Relaxed surfaces of Mg2BiN (P63/mmc)

Miller indices refer to the conventional cell with roughly a = 3.3 Å, c = 15.0 Å. A slab's termination, or an adsorbate's site, needn't be the most stable one. Unless it was free, the lattice is the bulk crystal's, which may come from another functional.

A (0001) slab (8 Bi, 16 Mg and 8 N atoms), relaxed in r2SCAN:
32
Lattice="3.305 0 0 0 11.4488 0 0 0 29.3242" pbc="T T F"
Bi 1.652 0.609 7.3
Bi 0 9.302 7.284
Mg 0 1.775 9.921
Mg 1.652 4.807 10.041
Mg 0 7.852 10.008
Mg 1.652 10.523 10.025
N 0 5.794 10.806
N 1.652 2.894 10.87
N 0 0.02 11.099
N 1.652 8.644 11.093
Mg 0 3.778 11.941
Mg 1.652 0.985 12.027
Mg 1.652 6.746 11.963
Mg 0 9.605 12.102
Bi 1.652 4.842 14.528
Bi 0 1.966 14.634
Bi 0 7.691 14.69
Bi 1.652 10.567 14.796
Mg 0 3.88 17.223
Mg 1.652 6.709 17.297
Mg 1.652 1.021 17.361
Mg 0 9.502 17.384
N 1.652 2.919 18.231
N 0 5.744 18.225
N 0 0.07 18.518
N 1.652 8.619 18.455
Mg 0 2.128 19.317
Mg 1.652 4.798 19.3
Mg 1.652 10.531 19.283
Mg 0 7.499 19.403
Bi 0 3.578 22.04
Bi 1.652 6.333 22.024
